Relaxed structures from a DFT study of these cases:
- the Ti-C pair (Ti on Al's site and C off-centre on a vacant Ni site) in NiAl (Pm-3m); CsCl type structure, 108-site supercell
- Ti on Al's site in NiAl (Pm-3m); CsCl type structure, 108-site supercell
- C off-centre on a vacant Ni site in NiAl (Pm-3m); CsCl type structure, 108-site supercell

They can include metastable forms, forms that only their symmetry keeps from distorting, and reference structures, such as a clean host or a free molecule. Many lattices were held, and may come from another functional. Learned potentials proposed many of the starting structures, and made any amorphous part.

A supercell with Ti in place of Al (53 Al, 54 Ni and 1 Ti atoms), relaxed in r2SCAN:
108
Lattice="8.5863 0 8.5863 0 8.5863 8.5863 -8.5863 0 8.5863" pbc="T T T"
Ni 0 0.002 2.862
Ni 0 2.86 2.862
Al -1.432 1.431 4.294
Al 1.433 1.431 4.295
Ni 2.866 0.004 5.728
Ni 5.72 0.004 5.728
Ni 0.006 2.869 5.718
Ni 2.866 2.858 5.728
Ni 0 5.724 5.726
Ti -4.293 1.431 7.155
Al -1.411 1.431 7.155
Al 1.426 1.431 7.155
Al 4.293 1.431 7.155
Al -1.432 4.292 7.155
Al 1.433 4.291 7.155
Ni 2.866 0.004 8.583
Ni 5.72 0.004 8.583
Ni -2.858 2.866 8.59
Ni 0.006 2.869 8.593
Ni 2.866 2.858 8.583
Ni 5.72 2.858 8.583
Ni -2.856 5.73 8.593
Ni 0 5.724 8.584
Ni 2.856 5.718 8.593
Ni -0.006 8.58 8.593
Al -7.155 1.431 10.017
Al -4.293 1.431 10.037
Al -1.432 1.431 10.017
Al 1.433 1.431 10.015
Al 4.293 1.431 10.023
Al 7.153 1.431 10.015
Al -4.293 4.292 10.017
Al -1.425 4.299 10.023
Al 1.431 4.293 10.017
Al 4.293 4.291 10.015
Al 1.425 7.15 10.023
Al -1.431 7.155 10.017
Ni 0 0.002 11.448
Ni 0 2.86 11.448
Ni 2.856 2.869 11.442
Ni 5.731 2.869 11.442
Ni -5.722 5.724 11.448
Ni -2.864 5.724 11.448
Ni 0 5.724 11.448
Ni 2.864 5.724 11.448
Ni 5.722 5.724 11.448
Ni -2.856 8.58 11.442
Ni -5.731 2.869 11.455
Ni -2.856 2.869 11.455
Ni 2.856 8.58 11.455
Al -4.293 1.431 12.874
Al -1.433 1.431 12.881
Al 1.432 1.431 12.88
Al 4.293 1.431 12.86
Al -7.155 4.293 12.88
Al -4.293 4.291 12.881
Al -1.431 4.293 12.88
Al 1.425 4.299 12.874
Al 4.293 4.292 12.88
Al 7.161 4.299 12.874
Al -1.425 7.15 12.874
Al -4.293 7.156 12.88
Al 1.431 7.155 12.88
Al 4.293 7.157 12.881
Ni -2.866 2.858 14.314
Ni -0.006 2.869 14.304
Ni 2.858 2.866 14.307
Ni 5.728 2.866 14.307
Ni -5.731 5.718 14.304
Ni -2.856 5.718 14.304
Ni 0 5.724 14.313
Ni 2.856 5.73 14.304
Ni 5.731 5.73 14.304
Ni -2.858 8.583 14.307
Ni 0.006 8.58 14.304
Al -1.426 1.431 15.742
Al 1.411 1.431 15.742
Al -4.293 4.299 15.742
Al -1.433 4.291 15.742
Al 1.432 4.292 15.742
Al 4.293 4.313 15.742
Al -4.293 7.136 15.742
Al 4.293 7.15 15.742
Al -7.155 7.156 15.742
Al -1.432 7.156 15.742
Al 1.433 7.157 15.742
Al 7.153 7.157 15.742
Ni -0.006 2.869 17.179
Ni 2.858 2.866 17.176
Ni -2.856 5.718 17.179
Ni 0 5.724 17.17
Ni 2.856 5.73 17.179
Ni -5.728 8.583 17.176
Ni -2.858 8.583 17.176
Ni 0.006 8.58 17.179
Al -1.431 4.293 18.604
Al 1.425 4.299 18.609
Al -1.425 7.15 18.609
Al -4.293 7.156 18.603
Al 1.431 7.155 18.604
Al 4.293 7.157 18.602
Ni 0 5.724 20.035
Ni -2.856 8.58 20.041
Ni 2.856 8.58 20.029
Al 1.425 7.15 21.46
Al -1.431 7.155 21.466
Ni -0.006 8.58 22.89
Ni 2.858 8.583 22.893

A supercell with Ti in place of Ni (54 Al, 53 Ni and 1 Ti atoms), relaxed in r2SCAN:
108
Lattice="8.5863 0 8.5863 0 8.5863 8.5863 -8.5863 0 8.5863" pbc="T T T"
Ni -0.019 0 0.019
Ni -2.843 0 2.843
Ni 0 0 2.862
Al -1.42 1.432 4.292
Al 1.436 1.426 4.298
Ti -5.724 0 5.724
Ni -2.911 0 5.724
Ni -0.023 0 5.724
Ni 2.862 0 5.724
Ni -2.843 2.881 5.724
Ni 0 2.862 5.724
Ni -0.019 5.705 5.724
Al -1.42 1.432 7.156
Al 1.436 1.426 7.15
Al 4.288 1.426 7.15
Al -4.222 1.502 7.227
Al -1.431 4.293 7.159
Al 1.43 4.282 7.156
Ni -5.724 0 8.538
Ni -2.843 0 8.605
Ni 0 0 8.586
Ni 2.862 0 8.61
Ni 5.724 0 8.586
Ni -5.724 2.881 8.605
Ni -2.846 2.878 8.603
Ni -0.001 2.863 8.587
Ni 2.862 2.862 8.586
Ni 5.725 2.863 8.587
Ni -2.861 5.724 8.587
Ni -0.016 5.708 8.603
Ni 2.862 5.705 8.605
Al -7.156 1.432 10.029
Al -4.292 1.432 10.029
Al -1.431 1.434 10.017
Al 1.43 1.432 10.006
Al 4.294 1.432 10.006
Al 7.155 1.434 10.017
Al -4.29 4.293 10.017
Al -1.431 4.293 10.017
Al 1.428 4.293 10.017
Al 4.297 4.293 10.017
Al -1.431 7.152 10.017
Al 1.43 7.155 10.029
Ni -5.724 0 11.425
Ni -2.862 0 11.448
Ni -0.019 0 11.429
Ni -5.724 2.862 11.448
Ni -2.861 2.863 11.448
Ni -0.016 2.878 11.432
Ni 2.862 2.881 11.429
Ni 5.741 2.878 11.432
Ni 8.586 2.863 11.448
Ni -5.724 5.705 11.429
Ni -2.846 5.708 11.432
Ni -0.001 5.724 11.448
Ni 2.862 5.724 11.448
Ni 5.725 5.724 11.448
Ni 2.862 0 11.497
Al 1.36 1.502 12.808
Al 4.365 1.502 12.808
Al -4.222 7.084 12.808
Al -4.298 1.426 12.884
Al -1.442 1.432 12.879
Al -7.156 4.282 12.879
Al -4.292 4.282 12.879
Al -1.431 4.293 12.876
Al 1.43 4.304 12.879
Al 4.294 4.304 12.879
Al 7.155 4.293 12.876
Al -1.42 7.155 12.879
Al 1.436 7.16 12.884
Al 4.288 7.16 12.884
Ni -2.839 0 14.311
Ni 0.049 0 14.311
Ni 2.862 2.814 14.311
Ni -5.724 2.886 14.311
Ni -2.862 2.862 14.311
Ni -0.019 2.881 14.311
Ni -2.843 5.705 14.311
Ni 0 5.724 14.311
Ni 2.862 5.701 14.311
Ni 5.724 5.724 14.311
Ni -5.724 5.773 14.311
Al -1.442 1.432 15.742
Al -4.292 4.282 15.742
Al -1.431 4.293 15.745
Al 1.43 4.304 15.742
Al 4.294 4.304 15.742
Al -1.42 7.155 15.742
Al 1.436 7.16 15.737
Al 4.288 7.16 15.737
Al 7.144 7.155 15.742
Al 1.36 1.502 15.813
Al -7.227 7.084 15.813
Al -4.222 7.084 15.813
Ni -0.016 2.878 17.189
Ni -2.846 5.708 17.189
Ni -0.001 5.724 17.173
Ni 2.862 5.724 17.173
Al -1.431 4.293 18.604
Al 1.428 4.293 18.604
Al -4.292 7.155 18.615
Al -1.431 7.152 18.604
Al 1.43 7.155 18.593
Al 4.294 7.155 18.593
Ni -0.016 5.708 20.018
Al 1.36 7.084 21.394
Al -1.442 7.155 21.465

A supercell with Ti in place of Al and C in place of Ni (53 Al, 1 C, 53 Ni and 1 Ti atoms), relaxed in r2SCAN:
108
Lattice="8.5863 0 8.5863 0 8.5863 8.5863 -8.5863 0 8.5863" pbc="T T T"
Ni -0.006 0.007 2.856
Ni 0.001 2.845 2.863
Al -1.426 1.431 4.296
Al 1.442 1.422 4.304
Ni -2.834 2.874 5.719
Ni 0.01 2.864 5.722
Ti -4.366 1.373 7.083
Al 1.433 1.425 7.147
Al 4.284 1.428 7.146
Al -1.422 1.433 7.161
Al -1.422 4.291 7.157
Al 1.428 4.29 7.159
Ni 0.003 0 8.595
Ni 5.722 0.01 8.585
Ni -5.73 2.874 8.615
Ni -2.858 2.86 8.59
Ni 0.004 2.854 8.592
Ni 2.863 2.866 8.581
Ni 5.723 2.851 8.585
Ni -2.857 5.725 8.592
Ni -0.001 5.721 8.583
Al -7.152 1.431 10.023
Al -4.288 1.433 10.026
Al -1.428 1.421 10.02
Al 1.436 1.433 10.008
Al 4.29 1.437 10.01
Al 7.154 1.422 10.016
Al -4.292 4.291 10.027
Al -1.427 4.291 10.022
Al 1.425 4.296 10.006
Al 4.295 4.295 10.006
Al 1.408 7.145 10.028
Al -1.436 7.165 10.012
Ni 2.858 2.881 11.417
Ni -2.865 5.721 11.448
Ni -0.013 5.733 11.436
Ni 2.862 5.732 11.426
Ni 2.86 8.573 11.442
Ni -2.853 0 11.452
Ni 0.013 2.847 11.462
Ni -5.727 2.864 11.458
Ni -2.857 2.854 11.452
Ni 5.712 2.855 11.459
Al 1.392 4.336 12.841
Al -4.302 1.425 12.882
Al -1.44 1.433 12.884
Al 1.441 1.396 12.889
Al 4.265 1.402 12.883
Al -7.158 4.287 12.877
Al -4.289 4.29 12.876
Al -1.442 4.296 12.873
Al 4.316 4.325 12.855
Al 7.172 4.297 12.876
Al -1.42 7.145 12.856
Al -4.315 7.171 12.91
Al 1.429 7.159 12.877
Al 4.294 7.154 12.879
C 2.838 1.18 14.286
Ni -5.72 2.889 14.315
Ni -2.867 2.866 14.312
Ni -0.031 2.881 14.306
Ni 2.832 3.123 14.28
Ni -5.73 5.705 14.305
Ni -2.867 5.739 14.301
Ni -0.022 5.732 14.31
Ni 2.854 5.718 14.302
Ni 5.744 5.729 14.307
Ni -2.768 8.544 14.315
Ni -0.007 8.573 14.309
Ni 2.868 8.553 14.317
Ni 5.725 8.578 14.313
Al -1.439 1.437 15.738
Al 1.435 1.402 15.713
Al -4.289 4.296 15.746
Al -1.442 4.295 15.744
Al -4.299 7.135 15.736
Al 4.292 7.144 15.74
Al -7.125 7.171 15.72
Al 1.431 7.154 15.742
Al 1.407 4.325 15.764
Al 4.31 4.308 15.759
Al -1.42 7.144 15.762
Al 7.141 7.143 15.757
Ni 0.011 2.855 17.161
Ni -5.734 5.739 17.168
Ni -2.851 5.709 17.184
Ni -0.004 5.722 17.18
Ni 2.859 5.729 17.193
Ni -2.864 8.564 17.171
Ni 2.865 8.578 17.174
Ni -5.72 8.544 17.267
Al -1.428 4.28 18.607
Al 1.428 4.297 18.621
Al -4.273 7.144 18.615
Al 1.417 7.144 18.595
Al 4.309 7.143 18.59
Al -1.42 7.152 18.615
Ni 2.868 8.549 19.93
Ni -2.855 5.722 20.031
Ni 0.002 5.717 20.037
Ni 2.865 5.749 20.052
Ni 0.034 8.581 20.069
Ni 5.687 8.581 20.058
Al -1.439 7.144 21.452
Al 1.451 7.168 21.486
Ni 0.018 5.749 22.9
Ni -0.105 8.549 22.903
Ni 0.024 8.581 25.721

A supercell with Ti in place of Al and C in place of Ni (53 Al, 1 C, 53 Ni and 1 Ti atoms), relaxed in r2SCAN:
108
Lattice="8.5863 0 8.5863 0 8.5863 8.5863 -8.5863 0 8.5863" pbc="T T T"
Al -1.459 1.391 4.269
Al 1.442 1.434 4.289
Ni 2.865 0.013 5.727
Ni 2.866 2.847 5.73
Ni -0.014 2.853 5.699
Ni 0.007 5.726 5.737
Al 4.299 1.435 7.146
Ti -4.286 1.433 7.154
Al -1.42 1.434 7.162
Al 1.428 1.422 7.155
Al -1.431 4.292 7.167
Al 1.432 4.278 7.156
Ni -5.73 0.008 8.595
Ni 0.011 0.003 8.591
Ni 2.904 0.005 8.624
Ni 2.886 2.844 8.604
Ni -5.731 2.857 8.591
Ni -2.862 2.869 8.599
Ni 0.009 2.853 8.59
Ni 0.002 5.717 8.58
Ni 2.847 5.72 8.584
Ni -0.045 8.582 8.629
Al -7.145 1.436 10.023
Al -4.283 1.428 10.043
Al -1.442 1.426 10.025
Al 1.425 1.434 10.022
Al 4.319 1.393 10.046
Al 7.13 1.392 10.039
Al -4.299 4.294 10.01
Al -1.421 4.298 10.016
Al 1.42 4.294 10.014
Al 4.27 4.32 9.994
Al 1.436 7.141 10.005
Al -1.45 7.164 10.038
C 5.733 1.135 11.441
Ni -0.01 2.864 11.448
Ni 2.837 2.877 11.442
Ni 5.727 3.084 11.443
Ni -2.863 5.71 11.449
Ni 2.847 5.728 11.449
Ni 5.723 5.704 11.449
Ni -0.013 5.751 11.447
Ni 0.101 8.55 11.449
Ni -8.567 2.871 11.451
Ni -5.718 2.875 11.455
Ni -2.857 2.905 11.454
Ni 2.862 8.571 11.453
Al 4.322 1.392 12.838
Al -4.284 1.428 12.865
Al -1.442 1.427 12.871
Al 1.422 1.434 12.874
Al -7.145 4.294 12.883
Al -4.298 4.292 12.888
Al -1.425 4.293 12.884
Al 1.414 4.3 12.874
Al 4.27 4.324 12.901
Al 7.184 4.327 12.896
Al 1.443 7.148 12.895
Al -4.274 7.156 12.864
Al -1.443 7.156 12.855
Al 4.293 7.153 12.882
Ni -0.007 0.001 14.309
Ni -2.866 2.866 14.301
Ni -0.006 2.856 14.305
Ni 2.873 2.856 14.281
Ni 5.725 2.884 14.32
Ni -5.735 5.71 14.312
Ni -2.853 5.743 14.295
Ni 0.004 5.718 14.316
Ni 2.846 5.733 14.311
Ni 5.732 5.734 14.323
Ni -0.032 8.581 14.265
Ni 5.721 8.579 14.308
Ni -2.855 8.533 14.401
Al -1.433 1.435 15.734
Al 1.415 1.422 15.741
Al -4.296 4.298 15.733
Al -1.43 4.291 15.733
Al 1.432 4.281 15.742
Al 4.275 7.142 15.73
Al 7.169 7.149 15.732
Al -7.153 7.169 15.743
Al 1.434 7.169 15.741
Al 4.29 4.313 15.751
Al -4.311 7.13 15.753
Al -1.413 7.146 15.756
Ni 5.719 8.551 17.07
Ni -2.867 2.87 17.153
Ni -0.025 2.852 17.198
Ni -2.855 5.72 17.163
Ni 0.009 5.727 17.163
Ni 2.853 5.724 17.174
Ni 5.729 5.759 17.191
Ni -2.858 8.573 17.176
Al -1.407 4.322 18.582
Al 1.436 4.3 18.607
Al -1.424 7.148 18.609
Al 1.421 7.146 18.587
Al -4.293 7.153 18.602
Al 4.31 7.163 18.622
Ni 0.018 5.729 20.035
Ni 2.876 5.75 20.037
Ni -2.857 8.544 20.043
Ni 2.764 8.544 20.03
Ni 0.001 8.579 20.037
Al 1.415 7.141 21.479
Al -1.43 7.152 21.466
Ni 2.896 8.584 22.848
